Relaxed surfaces of BaRu3O6 (Cmcm)

Miller indices refer to the conventional cell with roughly a = 9.0 Å, b = 5.2 Å, c = 12.6 Å. A slab's termination, or an adsorbate's site, needn't be the most stable one. Unless it was free, the lattice is the bulk crystal's, which may come from another functional.

A (001) slab (4 Ba, 24 O and 12 Ru atoms), relaxed in r2SCAN with the first 14 atoms held:
40
Lattice="5.133 0 0 0 9.0282 0 0 0 28.2466" pbc="T T F"
O 0.816 1.55 12.079
O 3.383 2.964 12.079
O 3.383 6.064 12.079
O 0.816 7.478 12.079
O 3.466 0 12.183
O 0.9 4.514 12.183
Ba 1.597 0 14.123
Ba 4.164 4.514 14.123
O 3.466 0 16.064
O 0.9 4.514 16.064
O 0.816 1.55 16.168
O 3.383 2.964 16.168
O 3.383 6.064 16.168
O 0.816 7.478 16.168
Ba 3.488 0 8.328
O 1.589 0 9.847
O 4.338 1.605 9.928
O 1.753 2.964 9.941
O 4.238 4.514 9.901
O 1.753 6.064 9.941
O 4.338 7.423 9.928
Ru 5.077 0 11.037
Ru 2.569 1.47 11.017
Ru 0.035 3.101 10.994
Ru 2.544 4.514 10.976
Ru 0.035 5.927 10.994
Ru 2.569 7.558 11.017
Ru 0.003 3.044 17.23
Ru 2.51 4.514 17.21
Ru 0.003 5.984 17.23
Ru 5.11 0 17.271
Ru 2.601 1.413 17.252
Ru 2.601 7.615 17.252
O 1.671 0 18.346
O 4.319 1.55 18.305
O 1.771 2.909 18.318
O 1.771 6.119 18.318
O 4.319 7.478 18.305
O 4.156 4.514 18.4
Ba 0.922 4.514 19.918

A (001) slab (2 Ba, 12 O and 6 Ru atoms, net moment 2 μB), relaxed in r2SCAN with the first 7 atoms held:
20
Lattice="5.1927 0 0 -2.6557 4.4622 0 0 0 26.3064" pbc="T T F"
Ba 1.748 3.074 12.183
O 0.824 1.449 14.123
O 3.442 0.057 14.228
O -1.711 2.987 14.228
Ru 0 0 15.295
Ru 2.519 1.52 15.295
Ru 0.018 2.942 15.295
O 1.77 0.063 8.002
O -0.851 1.553 8.002
O 1.728 3.039 8.016
Ru 0.045 0.08 9.02
Ru 2.623 1.557 9.02
Ru -0.003 3.05 9.02
O 3.507 0.092 10.147
O 0.894 1.572 10.147
O -1.714 3.06 10.147
O 4.204 1.473 16.41
O -0.884 4.366 16.41
O 1.738 3.057 16.533
Ba 0.792 1.393 18.081

A (001) slab (2 Ba, 12 O and 6 Ru atoms, net moment 2 μB), relaxed in r2SCAN with the first 7 atoms held:
20
Lattice="5.1927 0 0 -2.6557 4.4622 0 0 0 26.3064" pbc="T T F"
Ba 1.748 3.074 12.183
O 0.824 1.449 14.123
O 3.442 0.057 14.228
O -1.711 2.987 14.228
Ru 0 0 15.295
Ru 2.519 1.52 15.295
Ru 0.018 2.942 15.295
O 1.748 3.075 7.862
O 1.791 0.13 8.276
O -0.804 1.605 8.276
Ru 2.58 1.749 9.12
Ru 0.184 3.112 9.12
Ru 2.52 4.432 9.122
O 3.463 0.239 10.219
O 0.848 1.491 10.19
O -1.565 3.098 10.219
O 4.207 1.475 16.403
O -0.884 4.369 16.403
O 1.736 3.053 16.531
Ba 0.79 1.39 18.091
